Relaxed structures: NiGa on ZnS(001)

The contact is strained to fit the semiconductor's face, in one or more orientations, and the learned potential PET-MAD chose the terminations. DFT then relaxed each cell, with the semiconductor's middle held.

A periodic cell with two interfaces (Ga32Ni33S36Zn32), relaxed in r2SCAN:
133
Lattice="7.6198 0 0 0 7.6198 0 -1.902 -1.9085 36.7374" pbc="T T T"
S 0 1.905 0.673
S 3.81 1.905 0.673
S 0 5.715 0.673
S 3.81 5.715 0.673
Zn 1.905 1.905 2.021
Zn 5.715 1.905 2.021
Zn 1.905 5.715 2.021
Zn 5.715 5.715 2.021
S 1.905 0 3.367
S 5.715 0 3.367
S 1.905 3.81 3.367
S 5.715 3.81 3.367
Zn 0 0 4.715
Zn 3.81 0 4.715
Zn 0 3.81 4.715
Zn 3.81 3.81 4.715
S 0 1.905 6.068
S 3.81 1.905 6.069
S 0 5.715 6.068
S 3.81 5.715 6.069
Zn 1.905 1.904 7.424
Zn 5.715 1.904 7.424
Zn 1.905 5.715 7.424
Zn 5.715 5.715 7.424
S 1.904 -0.001 8.778
S 5.715 -0.001 8.778
S 1.904 3.809 8.776
S 5.715 3.809 8.776
Zn 0 -0.001 10.135
Zn 3.81 -0.001 10.133
Zn 0 3.809 10.132
Zn 3.81 3.809 10.13
S 0.002 1.905 11.477
S 3.812 1.905 11.473
S 0.002 5.713 11.477
S 3.812 5.713 11.473
Ni 1.908 1.901 12.682
Ni 5.716 1.901 12.682
Ni 1.908 5.711 12.682
Ni 5.716 5.711 12.682
Ga 1.907 -0.004 14.088
Ga 5.718 -0.004 14.088
Ga 1.909 3.806 14.089
Ga 5.716 3.806 14.089
Ga 0.002 1.898 14.157
Ga 3.812 1.898 14.159
Ga 0.002 5.714 14.157
Ga 3.812 5.713 14.158
Ni 1.909 1.903 15.715
Ni 5.717 1.903 15.715
Ni 1.909 5.71 15.715
Ni 5.717 5.71 15.716
Ni 0.003 -0.004 15.769
Ni 3.813 -0.004 15.77
Ni 0.003 3.806 15.764
Ni 3.813 3.806 15.767
Ga 1.909 -0.003 17.345
Ga 5.717 -0.003 17.345
Ga 1.908 3.807 17.348
Ga 5.718 3.807 17.348
Ga 0.003 1.906 17.369
Ga 3.813 1.904 17.371
Ga 0.003 5.708 17.369
Ga 3.813 5.709 17.371
Ni 0.003 -0.003 18.99
Ni 3.813 -0.003 19.002
Ni 1.907 1.9 19.01
Ni 5.72 1.9 19.009
Ni 0.003 3.807 19.017
Ni 3.813 3.807 19.007
Ni 1.906 5.714 19.01
Ni 5.72 5.714 19.009
Ga 1.907 -0.003 20.631
Ga 5.719 -0.003 20.631
Ga 1.914 3.807 20.635
Ga 5.713 3.807 20.635
Ga 0.003 1.893 20.655
Ga 3.813 1.902 20.66
Ga 0.003 5.721 20.655
Ga 3.813 5.712 20.661
Ni 0.003 3.807 22.211
Ni 3.814 3.807 22.23
Ni 0.003 -0.003 22.256
Ni 3.813 -0.003 22.251
Ni 1.891 1.878 22.277
Ni 5.735 1.878 22.277
Ni 1.891 5.736 22.277
Ni 5.735 5.736 22.278
Ga 1.867 3.807 23.794
Ga 5.759 3.807 23.794
Ga 1.884 -0.002 23.881
Ga 5.743 -0.002 23.881
Ga 3.813 1.852 23.878
Ga 3.813 5.763 23.879
Ga 0.003 1.91 23.963
Ga 0.003 5.705 23.963
Ni 3.813 3.807 25.272
Ni 1.93 1.92 25.357
Ni 5.697 1.921 25.357
Ni 1.93 5.695 25.356
Ni 5.697 5.695 25.357
S 1.916 -0.002 26.574
S 5.71 -0.002 26.574
S 1.898 3.808 26.638
S 5.728 3.808 26.638
Zn 0.003 -0.003 27.894
Zn 3.813 -0.003 27.914
Zn 0.003 3.807 28.035
Zn 3.813 3.807 28.04
S 0.003 1.877 29.312
S 3.813 1.879 29.321
S 0.003 5.737 29.312
S 3.813 5.735 29.321
Zn 1.907 1.897 30.671
Zn 5.719 1.897 30.671
Zn 1.907 5.715 30.671
Zn 5.719 5.715 30.671
S 1.908 -0.004 32.023
S 5.718 -0.004 32.023
S 1.908 3.806 32.023
S 5.718 3.806 32.023
Zn 0.003 -0.004 33.37
Zn 3.813 -0.004 33.37
Zn 0.003 3.806 33.37
Zn 3.813 3.806 33.37
S 0.003 1.901 34.717
S 3.813 1.901 34.717
S 0.003 5.711 34.717
S 3.813 5.711 34.717
Zn 1.908 1.901 36.064
Zn 5.718 1.901 36.064
Zn 1.908 5.711 36.064
Zn 5.718 5.711 36.064

A periodic cell with two interfaces (Ga44Ni38S45Zn40), relaxed in r2SCAN:
167
Lattice="3.8099 7.6198 0 -7.6198 3.8099 0 -0.6371 0.6273 37.6321" pbc="T T T"
S 0 1.905 0.673
S -3.81 5.715 0.673
S 0 5.715 0.673
S -3.81 9.525 0.673
S 0 9.525 0.673
Zn -1.905 1.905 2.021
Zn -5.715 5.715 2.021
Zn -1.905 5.715 2.021
Zn 1.905 5.715 2.021
Zn -1.905 9.525 2.021
S -5.715 3.81 3.368
S -1.905 3.81 3.368
S -5.715 7.62 3.368
S -1.905 7.62 3.368
S 1.905 7.62 3.368
Zn -3.81 3.81 4.715
Zn 0 3.81 4.715
Zn -3.81 7.62 4.715
Zn 0 7.62 4.715
Zn -3.81 11.43 4.715
S -0.003 1.898 6.072
S -3.808 5.723 6.072
S -0.021 5.723 6.057
S -3.811 9.525 6.065
S 0.019 9.517 6.057
Zn -1.902 1.863 7.443
Zn -5.715 5.716 7.424
Zn 1.882 5.732 7.394
Zn -1.91 5.76 7.444
Zn -1.884 9.511 7.394
S -5.671 3.785 8.74
S -1.908 3.811 8.725
S -5.76 7.648 8.738
S 1.879 7.576 8.816
S -1.883 7.669 8.818
Zn -3.769 3.775 10.112
Zn -0.044 3.849 10.107
Zn -3.873 7.716 10.069
Zn -3.751 11.345 10.067
Zn -0.001 7.622 10.271
S -0.011 1.835 11.309
S -3.81 5.796 11.308
S -0.038 5.645 11.541
S 0.033 9.598 11.547
S -3.815 9.533 11.602
Ni -5.721 5.711 12.457
Ga -0.063 1.272 13.628
Ga -2.649 2.387 13.557
Ga -1.163 5.232 13.551
Ga -3.748 6.336 13.623
Ga 2.47 6.328 13.584
Ga -2.47 8.915 13.579
Ga -5.104 3.801 13.731
Ga 1.297 3.815 13.726
Ni -0.721 3.236 14.938
Ni -3.085 4.386 14.951
Ni -1.932 7.02 14.972
Ni 1.927 8.225 14.984
Ni 0.673 5.69 15.119
Ni -4.414 8.285 15.092
Ni -0.67 9.538 15.132
Ni -3.201 10.76 15.109
Ni -5.716 5.714 15.175
Ga -0.003 7.612 16.399
Ga -0.037 1.299 16.506
Ga -2.534 2.53 16.506
Ga -5.042 3.804 16.545
Ga 1.237 3.813 16.545
Ga -1.268 5.092 16.499
Ga -3.77 6.326 16.501
Ga 2.54 6.346 16.553
Ga -2.541 8.88 16.558
Ni -5.708 5.721 17.93
Ni 1.892 8.247 17.942
Ni -0.657 3.187 18.001
Ni -3.136 4.444 17.979
Ni 0.617 5.737 17.965
Ni -1.887 6.979 17.957
Ni -4.441 8.227 17.977
Ni -0.623 9.494 17.971
Ni -3.179 10.808 17.969
Ga 0.006 1.278 19.425
Ga -5.073 3.807 19.422
Ga 2.544 6.33 19.443
Ga -3.811 6.354 19.447
Ga -0.004 7.618 19.445
Ga -2.542 2.53 19.454
Ga 1.273 3.81 19.459
Ga -1.255 5.086 19.464
Ga -2.543 8.883 19.46
Ni -3.19 4.454 20.909
Ni -5.713 5.69 20.914
Ni 0.645 5.735 20.94
Ni 1.934 8.238 20.903
Ni -0.637 9.549 20.924
Ni -3.173 10.812 20.914
Ni -0.63 3.14 20.956
Ni -1.913 6.963 20.959
Ni -4.437 8.253 20.983
Ga -0.008 1.242 22.42
Ga -2.539 2.53 22.398
Ga -5.064 3.824 22.413
Ga 1.279 3.787 22.384
Ga -1.288 5.049 22.378
Ga -3.828 6.301 22.421
Ga 2.564 6.391 22.42
Ga 0.029 7.651 22.377
Ga -2.531 8.909 22.386
Ni -4.435 8.251 23.743
Ni -0.607 3.16 23.8
Ni 0.603 5.769 23.817
Ni -1.864 6.926 23.829
Ni -0.65 9.534 23.812
Ni -3.174 4.459 24.048
Ni -5.755 5.641 23.967
Ni -3.123 10.853 23.965
Ni 1.91 8.227 24.064
Ga -2.528 2.538 25.225
Ga 1.269 3.844 25.199
Ga -2.524 8.843 25.208
Ga -1.2 5.056 25.329
Ga -3.829 6.325 25.302
Ga -0.061 7.631 25.337
Ga -5.054 10.168 25.303
Ga -0.007 1.324 25.435
Ga -5.061 3.752 25.437
Ni -4.44 8.249 26.493
S -0.629 6.336 27.361
S -0.549 2.425 27.477
S -4.52 2.639 27.476
S -4.372 6.339 27.645
S -4.502 10.157 27.646
Zn -2.536 2.529 28.776
Zn -6.353 6.306 28.897
Zn 1.199 6.281 28.884
Zn -2.457 6.398 28.885
Zn -2.525 10.188 28.898
S -2.491 4.427 30.174
S 1.254 4.408 30.24
S -2.518 8.274 30.238
S 1.224 8.252 30.172
S -6.347 4.438 30.275
Zn -0.675 0.628 31.555
Zn -4.402 4.436 31.556
Zn -0.64 4.429 31.582
Zn -4.442 8.247 31.564
Zn -0.627 8.255 31.582
S -4.447 2.532 32.918
S -0.637 2.532 32.918
S -4.447 6.342 32.918
S -0.637 6.342 32.918
S -4.447 10.152 32.918
Zn -2.542 2.532 34.265
Zn -6.352 6.342 34.265
Zn -2.542 6.342 34.265
Zn 1.268 6.342 34.265
Zn -2.542 10.152 34.265
S -6.352 4.437 35.612
S -2.542 4.437 35.612
S 1.268 4.437 35.612
S -2.542 8.247 35.612
S 1.268 8.247 35.612
Zn -0.637 0.627 36.959
Zn -4.447 4.437 36.959
Zn -0.637 4.437 36.959
Zn -4.447 8.247 36.959
Zn -0.637 8.247 36.959

A periodic cell with two interfaces (Ga28Ni25S27Zn24), relaxed in r2SCAN:
104
Lattice="3.8099 3.8099 0 -7.6198 3.8099 0 -0.8549 -1.7463 39.0604" pbc="T T T"
S -3.81 1.905 0.673
S 0 1.905 0.673
S -3.81 5.715 0.673
Zn -1.905 1.905 2.021
Zn 1.905 1.905 2.021
Zn -1.905 5.715 2.021
S -5.715 3.81 3.368
S -1.905 3.81 3.368
S 1.905 3.81 3.368
Zn 0 0 4.715
Zn -3.81 3.81 4.715
Zn 0 3.81 4.715
S -3.811 1.906 6.056
S -0.005 1.899 6.062
S -3.806 5.721 6.063
Zn -1.913 1.881 7.417
Zn 1.905 1.905 7.412
Zn -1.899 5.74 7.419
S -1.901 3.81 8.728
S -5.687 3.828 8.775
S 1.869 3.793 8.773
Zn -0.007 0.008 10.086
Zn -0.055 3.75 10.132
Zn -3.754 3.867 10.118
S -3.805 1.907 11.473
S -0.041 1.863 11.483
S -3.783 5.758 11.456
Ga -5.812 2.287 12.822
Ga -1.813 1.565 12.88
Ga 1.856 1.942 14.574
Ga -0.04 0.031 14.778
Ni -5.316 3.38 14.823
Ni -2.376 0.495 14.893
Ga -2.934 2.944 14.915
Ga -0.945 4.734 14.914
Ni -3.351 5.289 14.906
Ni -0.536 2.392 15.01
Ni 0.914 0.993 16.881
Ni 2.81 2.893 16.899
Ni -3.856 1.943 17.03
Ga -6.229 2.423 16.979
Ga -4.343 4.331 16.963
Ga -1.48 1.462 17.104
Ga 0.443 3.369 17.087
Ni -1.947 3.846 17.1
Ga -0.064 0.064 19.013
Ga 1.832 1.965 19.019
Ga -2.915 2.901 19.134
Ni -5.302 3.393 19.129
Ga -1.002 4.813 19.132
Ni -3.396 5.293 19.095
Ni -2.432 0.526 19.349
Ni -0.547 2.445 19.343
Ni 0.894 0.998 21.117
Ni 2.827 2.882 21.102
Ni -3.851 1.937 21.189
Ga -6.234 2.434 21.208
Ni -1.951 3.851 21.241
Ga -4.346 4.323 21.22
Ga -1.475 1.455 21.445
Ga 0.442 3.373 21.438
Ni -3.406 5.323 23.24
Ga -0.065 0.079 23.337
Ga 1.826 1.959 23.319
Ga -2.926 2.903 23.328
Ni -5.318 3.392 23.35
Ga -1.019 4.839 23.348
Ni -2.458 0.519 23.649
Ni -0.541 2.45 23.581
Ni -1.996 3.888 25.341
Ni 2.78 2.907 25.379
Ga -4.332 4.369 25.441
Ni 0.877 1.067 25.544
Ni -3.896 2.003 25.451
Ga -6.314 2.477 25.578
Ga -1.536 1.488 25.731
Ga 0.347 3.449 25.777
Ga 2.097 2.107 27.547
Ga -4.455 1.999 27.631
Ni -0.316 2.133 27.683
S -0.877 0.215 28.883
S -0.804 3.906 28.972
S -4.69 3.973 28.957
Zn -2.691 0.186 30.332
Zn -6.646 3.928 30.286
Zn -2.745 3.978 30.301
S 1.052 2.047 31.632
S -6.575 2.054 31.654
S -2.758 2.086 31.663
Zn -4.666 2.065 33.003
Zn -0.84 2.068 32.998
Zn -4.679 5.867 32.998
S -0.855 0.159 34.346
S -4.665 3.969 34.346
S -0.855 3.969 34.346
Zn -2.76 0.159 35.693
Zn -6.57 3.969 35.693
Zn -2.76 3.969 35.693
S -6.57 2.064 37.04
S -2.76 2.064 37.04
S 1.05 2.064 37.04
Zn -4.665 2.064 38.387
Zn -0.855 2.064 38.387
Zn -4.665 5.874 38.387

A periodic cell with two interfaces (Ga41Ni43S45Zn40), relaxed in r2SCAN:
169
Lattice="3.8099 7.6198 0 -7.6198 3.8099 0 1.2325 -2.0578 38.0065" pbc="T T T"
S -3.81 1.905 0.673
S 0 1.905 0.673
S -3.81 5.715 0.673
S 0 5.715 0.673
S -3.81 9.525 0.673
Zn -1.905 1.905 2.021
Zn -5.715 5.715 2.021
Zn -1.905 5.715 2.021
Zn 1.905 5.715 2.021
Zn -1.905 9.525 2.021
S -5.715 3.81 3.368
S -1.905 3.81 3.368
S 1.905 3.81 3.368
S -1.905 7.62 3.368
S 1.905 7.62 3.368
Zn 0 0 4.715
Zn -3.81 3.81 4.715
Zn 0 3.81 4.715
Zn -3.81 7.62 4.715
Zn 0 7.62 4.715
S -3.811 1.905 6.054
S -0.013 1.903 6.06
S -3.811 5.719 6.066
S 0.006 5.716 6.05
S -3.804 9.522 6.068
Zn -1.918 1.925 7.424
Zn -5.731 5.71 7.412
Zn -1.892 5.727 7.405
Zn 1.907 5.718 7.417
Zn -1.893 9.491 7.42
S -5.696 3.784 8.731
S -1.892 3.844 8.76
S 1.883 3.809 8.754
S -1.885 7.598 8.801
S 1.84 7.633 8.751
Zn -0.02 -0.015 10.016
Zn -3.815 3.841 10.123
Zn -3.812 7.54 10.102
Zn -0.026 3.851 10.153
Zn -0.01 7.632 10.234
S 0.28 1.88 11.311
S 3.499 5.678 11.283
S -3.577 1.966 11.418
S -3.73 5.685 11.548
S -0.069 5.734 11.638
Ni 1.825 5.292 12.775
Ni -5.609 5.86 12.779
Ni -4.711 2.807 13.054
Ni -0.439 1.583 13.275
Ni -3.424 9.702 13.261
Ga -3.54 4.862 13.913
Ga -2.621 2.111 13.953
Ga -0.506 5.926 13.977
Ga 0.576 3.47 14.143
Ga 2.331 7.222 14.124
Ga -4.33 7.695 14.107
Ga -6.341 4.056 14.242
Ga -1.601 8.504 14.155
Ni -1.598 4.022 15.282
Ni -2.456 6.559 15.373
Ni 1.51 5.327 15.469
Ni -5.304 5.932 15.496
Ni 0.314 7.774 15.502
Ni -4.504 2.899 15.579
Ni -0.468 1.514 15.665
Ni -3.372 9.718 15.688
Ga -2.522 2.138 16.788
Ga 0.438 3.369 16.82
Ga -3.522 4.878 16.794
Ga -0.556 5.881 16.822
Ga 2.428 7.098 16.848
Ga -4.352 7.806 16.805
Ga -6.306 4.076 16.887
Ga -1.523 8.606 16.871
Ni -0.54 1.44 18.218
Ni 2.173 2.216 18.169
Ni -4.448 2.987 18.21
Ni -1.653 4.076 18.194
Ni 1.478 5.178 18.175
Ni -2.514 6.742 18.194
Ni 0.485 7.782 18.225
Ni -3.315 9.623 18.244
Ga -2.501 2.158 19.541
Ga -6.319 4.047 19.54
Ga -3.598 4.989 19.531
Ga 2.5 6.953 19.547
Ga 0.33 3.302 19.552
Ga -0.559 5.938 19.556
Ga -4.401 7.815 19.561
Ga -1.423 8.653 19.562
Ni -0.546 1.324 20.867
Ni 2.063 2.223 20.914
Ni -4.425 3.062 20.861
Ni -1.696 4.14 20.907
Ni 1.405 5.093 20.914
Ni -2.542 6.841 20.897
Ni 0.617 7.778 20.874
Ni -3.254 9.589 20.906
Ga 1.312 0.217 22.236
Ga -3.662 5.089 22.223
Ga -2.446 2.159 22.261
Ga 0.214 3.24 22.308
Ga 3.168 4.012 22.337
Ga -0.558 5.968 22.254
Ga 2.533 6.825 22.266
Ga -1.324 8.688 22.255
Ni -4.364 3.119 23.508
Ni -1.807 4.194 23.535
Ni -2.517 6.901 23.495
Ni 0.682 7.767 23.472
Ni -0.534 1.128 23.614
Ni 1.323 5.037 23.649
Ni -3.138 9.589 23.603
Ni 1.901 2.236 23.716
Ga -3.76 5.13 24.884
Ga -0.568 5.982 24.947
Ga 1.37 0.097 24.967
Ga -2.417 2.184 25.007
Ga 2.632 6.784 25.002
Ga -1.178 8.894 24.992
Ga 3.022 4.029 25.135
Ga 0.186 3.231 25.152
Ni -2.437 7.097 25.911
Ni 0.711 7.755 25.912
Ni -1.839 4.245 25.993
Ni -3.111 9.492 26.337
Ni 1.922 1.896 26.437
Ni 1.278 5.36 26.432
Ga -3.506 5.574 27.391
S 1.201 -0.106 27.629
S 1.31 3.603 27.837
S 1.158 7.174 27.904
S -2.514 3.597 28.017
S -2.629 7.744 28.015
Zn -0.676 -0.121 29.077
Zn -4.637 3.557 29.179
Zn -0.553 3.658 29.265
Zn -0.66 7.437 29.273
Zn 3.03 3.747 29.366
S -4.482 1.743 30.602
S -0.656 1.716 30.553
S -4.517 5.53 30.566
S -0.676 5.543 30.627
S 3.144 5.658 30.611
Zn 1.218 1.743 31.947
Zn -2.55 1.756 31.932
Zn -2.606 5.549 31.938
Zn 1.236 5.576 31.958
Zn -2.577 9.372 31.957
S 1.233 -0.153 33.292
S -2.577 3.657 33.292
S 1.233 3.657 33.292
S -2.577 7.467 33.292
S 1.233 7.467 33.292
Zn -0.672 -0.153 34.639
Zn -4.482 3.657 34.639
Zn -0.672 3.657 34.639
Zn 3.137 3.657 34.639
Zn -0.672 7.467 34.639
S -4.482 1.752 35.986
S -0.672 1.752 35.986
S -4.482 5.562 35.986
S -0.672 5.562 35.986
S 3.137 5.562 35.986
Zn -2.577 1.752 37.333
Zn 1.233 1.752 37.333
Zn -2.577 5.562 37.333
Zn 1.233 5.562 37.333
Zn -2.577 9.372 37.333
